Relaxed structures: NaGaSbH

In NaGaSbH, every Na atom was replaced by Li, Rb or Cs. Each began in the structure of NaGaSbH, and the atoms and the lattice relaxed within its symmetry.

NaGaSbH (P3m1), relaxed in PBEsol (Quantum ESPRESSO):
{"group": "P3m1", "cell": {"a": 4.226, "c": 5.447}, "sites": [["Ga", "1b", "1/3", "2/3", 0.4055], ["H", "1b", "1/3", "2/3", 0.1044], ["Na", "1a", 0, 0, 0.0072], ["Sb", "1c", "2/3", "1/3", 0.5886]]}

NaGaSbH (P3m1), relaxed in vdW-DF2 (SIESTA):
{"group": "P3m1", "cell": {"a": 4.404, "c": 5.783}, "sites": [["Ga", "1b", "1/3", "2/3", 0.4071], ["H", "1b", "1/3", "2/3", 0.1153], ["Na", "1a", 0, 0, 0.9931], ["Sb", "1c", "2/3", "1/3", 0.5903]]}

LiGaSbH (P3m1), unstable to distortion according to a learned potential, relaxed in PBEsol (Quantum ESPRESSO):
{"group": "P3m1", "cell": {"a": 4.152, "c": 4.987}, "sites": [["Ga", "1b", "1/3", "2/3", 0.4017], ["H", "1b", "1/3", "2/3", 0.0746], ["Li", "1a", 0, 0, 0.0151], ["Sb", "1c", "2/3", "1/3", 0.6144]]}

LiGaSbH (P3m1), unstable to distortion according to a learned potential, relaxed in vdW-DF2 (SIESTA):
{"group": "P3m1", "cell": {"a": 4.342, "c": 5.515}, "sites": [["Ga", "1b", "1/3", "2/3", 0.4104], ["H", "1b", "1/3", "2/3", 0.1062], ["Li", "1a", 0, 0, 0.9778], ["Sb", "1c", "2/3", "1/3", 0.6114]]}

RbGaSbH (P3m1), relaxed in PBEsol (Quantum ESPRESSO):
{"group": "P3m1", "cell": {"a": 4.363, "c": 6.195}, "sites": [["Ga", "1b", "1/3", "2/3", 0.4094], ["H", "1b", "1/3", "2/3", 0.1451], ["Rb", "1a", 0, 0, 0.996], ["Sb", "1c", "2/3", "1/3", 0.5552]]}

CsGaSbH (P3m1), relaxed in PBEsol (Quantum ESPRESSO):
{"group": "P3m1", "cell": {"a": 4.405, "c": 6.497}, "sites": [["Cs", "1a", 0, 0, 0.9915], ["Ga", "1b", "1/3", "2/3", 0.4105], ["H", "1b", "1/3", "2/3", 0.1592], ["Sb", "1c", "2/3", "1/3", 0.5446]]}

CsGaSbH (P3m1), relaxed in vdW-DF2 (SIESTA):
{"group": "P3m1", "cell": {"a": 4.646, "c": 6.775}, "sites": [["Cs", "1a", 0, 0, 0.9881], ["Ga", "1b", "1/3", "2/3", 0.4102], ["H", "1b", "1/3", "2/3", 0.16], ["Sb", "1c", "2/3", "1/3", 0.5475]]}
